Relaxed surfaces of CeNiGa2 (Cmmm)

Miller indices refer to the conventional cell with roughly a = 4.2 Å, b = 17.5 Å, c = 4.2 Å. A slab's termination, or an adsorbate's site, needn't be the most stable one. Unless it was free, the lattice is the bulk crystal's, which may come from another functional.

A (131) slab with N added as an adsorbate (6 Ce, 12 Ga, 1 N and 6 Ni atoms, net moment 1.3 μB), relaxed in RPBE with the first 13 atoms held:
25
Lattice="5.9481 0 0 -1.4347 9.9113 0 0 0 22.3678" pbc="T T F"
Ni 3.04 5.027 6.976
Ga -1.032 9.145 7.122
Ga 4.619 3.253 7.239
Ce 0.097 6.206 7.214
Ga 1.536 3.193 7.288
Ga 3.074 7.385 7.423
Ce 3.188 0.384 7.54
Ni 0.058 1.435 8.04
Ni 0.058 3.887 9.252
Ga 1.514 7.929 9.464
Ce 3.08 4.927 9.566
Ga 1.539 2.008 9.934
Ga 4.513 2.008 9.934
Ga -0.001 6.049 10.254
Ce 4.513 8.992 10.29
Ni 3.027 0.146 10.564
Ni 3.013 2.458 11.851
Ga 4.359 6.577 12.199
Ce 0.123 3.71 12.405
Ga 1.594 0.675 12.603
Ga 4.394 0.66 12.627
Ce 1.455 7.376 12.833
Ga 3.06 4.54 12.946
Ni 4.541 8.85 12.903
N 1.296 5.285 13.351

A (131) slab (6 Ce, 12 Ga and 6 Ni atoms, net moment 2.5 μB), relaxed in RPBE with the first 13 atoms held:
24
Lattice="5.9481 0 0 -1.4347 9.9113 0 0 0 22.3678" pbc="T T F"
Ni 3.04 5.027 6.976
Ga -1.032 9.145 7.122
Ga 4.619 3.253 7.239
Ce 0.097 6.206 7.214
Ga 1.536 3.193 7.288
Ga 3.074 7.385 7.423
Ce 3.188 0.384 7.54
Ni 0.058 1.435 8.04
Ni 0.058 3.887 9.252
Ga 1.514 7.929 9.464
Ce 3.08 4.927 9.566
Ga 1.539 2.008 9.934
Ga 4.513 2.008 9.934
Ce 4.518 8.998 10.302
Ga 0.132 5.995 10.41
Ni 3.016 0.131 10.607
Ni 3.019 2.577 11.828
Ce -0.105 3.621 12.333
Ga 4.527 6.534 12.452
Ga 1.548 0.808 12.585
Ga 4.404 0.755 12.622
Ce 1.552 7.713 12.659
Ga 2.681 4.778 12.754
Ni 4.544 8.895 12.891
